Crystal record: TlInF3 (I4/mmm)

The starting structure is a guess, made by putting other elements into another crystal's structure, and relaxing or resizing it with learned potentials.

Our DFT code relaxed the cell in r2SCAN, with our DFT code's soft PAW datasets, plane waves to 500 eV, Gaussian smearing of 0.02 eV. That geometry also served for the hybrid HSE06 (our DFT code). A copy was also relaxed with PBEsol (our DFT code).

Computing times, on virtual CPUs of a shared AMD EPYC server
Method | k-points | One run
r2SCAN (our DFT code) | 6×6×6 | 48 s on 1 CPU
r2SCAN (VASP) | 6×6×6 | not given
PBEsol (our DFT code) | 6×6×6 | 29 s on 1 CPU
r2SCAN+rVV10 (our DFT code) | 6×6×6 | 30 s on 1 CPU
HSE06 (our DFT code) | 4×4×4 | 49 s on 2 CPUs
HISS (our DFT code) | 4×4×4 | 52 s on 2 CPUs
HSE06 (VASP) | 4×4×4 | not given
One run is the wall time to compute the 10-atom cell from scratch, at fixed geometry with those k-points, plus any analysis of its bands, orbitals and charges, which differs between methods.

Spin-orbit coupling is left out of the properties listed below, though the crystal holds Tl.

The crystal is tetragonal (I4/mmm). Its primitive cell in POSCAR format:
TlInF3
1.0
0 -4.2939 0
-4.2939 0 0
2.1469 -2.1469 -10.0786
F In Tl
6 2 2
Direct
0.3272 0.6728 0.3457
0.6728 0.3272 0.6543
0.5915 0.9085 0.8169
0.4085 0.0915 0.1831
0.0915 0.4085 0.8169
0.9085 0.5915 0.1831
0.432 0.568 0.1359
0.568 0.432 0.8641
0.1826 0.8174 0.6347
0.8174 0.1826 0.3653

At 0 K, PBEsol finds almost no stiffness against one strain.

Property | r2SCAN | HSE06 | PBEsol
Band gap (eV) | 3.02 | 3.65 | 2.38
Formation energy (eV/atom) | −2.315 | n/a | −2.051
Volume per atom (Å³) | 18.58 | n/a | 18.52
Harmonic-mean electron mass (m_e) | 0.918 | n/a | 0.756
Harmonic-mean hole mass (m_e) | 2.71 | n/a | 2.67
Highest TO phonon at Γ (cm⁻¹) | n/a | n/a | 397

In r2SCAN the gap is indirect; the valence edge is mainly In p, In s and F p; the conduction edge is mainly In s.